Relaxed surfaces of LaPdSn (Pnma)

Miller indices refer to the conventional cell with roughly a = 7.6 Å, b = 4.7 Å, c = 8.0 Å. A slab's termination, or an adsorbate's site, needn't be the most stable one. Unless it was free, the lattice is the bulk crystal's, which may come from another functional.

A (101) slab (8 La, 8 Pd and 8 Sn atoms), relaxed in r2SCAN:
24
Lattice="4.7762 0 0 0 11.1166 0 0 0 24.6862" pbc="T T F"
La 3.582 1.823 7.996
La 1.194 7.444 7.956
Sn 3.582 5.235 8.078
Pd 1.194 10.838 8.487
Sn 3.582 9.658 8.67
Pd 1.194 4.287 8.94
Sn 1.194 1.83 10.157
Pd 3.582 7.384 10.217
Sn 1.194 6.289 11.047
Pd 3.582 0.864 11.209
La 3.582 4.003 11.201
La 1.194 9.714 11.228
La 1.194 1.765 13.485
Pd 1.194 4.904 13.478
La 3.582 7.171 13.458
Sn 3.582 10.595 13.64
Sn 3.582 3.938 14.529
Pd 1.194 9.5 14.47
Pd 3.582 1.481 15.746
Sn 1.194 7.226 16.016
Pd 3.582 6.046 16.199
Sn 1.194 0.533 16.608
La 1.194 3.945 16.69
La 3.582 9.44 16.73

A (210) slab (16 La, 16 Pd and 16 Sn atoms), relaxed in r2SCAN:
48
Lattice="8.0075 0 0 0 12.2764 0 0 0 26.772" pbc="T T F"
La 6.228 3.143 8.357
La 5.784 9.281 8.357
Pd 4.864 0.496 8.458
Pd 7.147 6.634 8.458
Sn 4.578 5.975 8.596
Sn 7.433 12.113 8.596
Sn 3.144 2.471 9.192
Sn 0.86 8.609 9.192
La 1.552 5.338 9.495
La 2.452 11.476 9.495
Pd 0.61 1.887 9.95
Pd 3.393 8.026 9.95
Pd 4.642 4.159 10.855
Pd 7.369 10.297 10.855
La 5.587 0.861 11.356
La 6.424 6.999 11.356
Sn 7.272 3.717 11.461
Sn 4.739 9.855 11.461
Sn 0.713 0.007 12.169
Sn 3.29 6.145 12.169
La 2.329 2.88 12.525
La 1.674 9.018 12.525
Pd 0.647 5.609 12.951
Pd 3.357 11.748 12.951
Pd 7.36 1.824 13.821
Pd 4.651 7.962 13.821
La 5.678 4.553 14.247
La 6.333 10.691 14.247
Sn 4.717 1.288 14.603
Sn 7.294 7.426 14.603
Sn 0.735 3.716 15.311
Sn 3.268 9.854 15.311
La 1.583 0.434 15.416
La 2.42 6.572 15.416
Pd 3.365 3.274 15.917
Pd 0.638 9.413 15.917
Pd 7.397 5.546 16.822
Pd 4.614 11.684 16.822
La 6.455 2.095 17.277
La 5.556 8.233 17.277
Sn 4.864 4.962 17.58
Sn 7.148 11.101 17.58
Sn 3.429 1.458 18.176
Sn 0.574 7.596 18.176
Pd 0.861 0.799 18.314
Pd 3.143 6.937 18.314
La 1.78 4.29 18.415
La 2.224 10.428 18.415
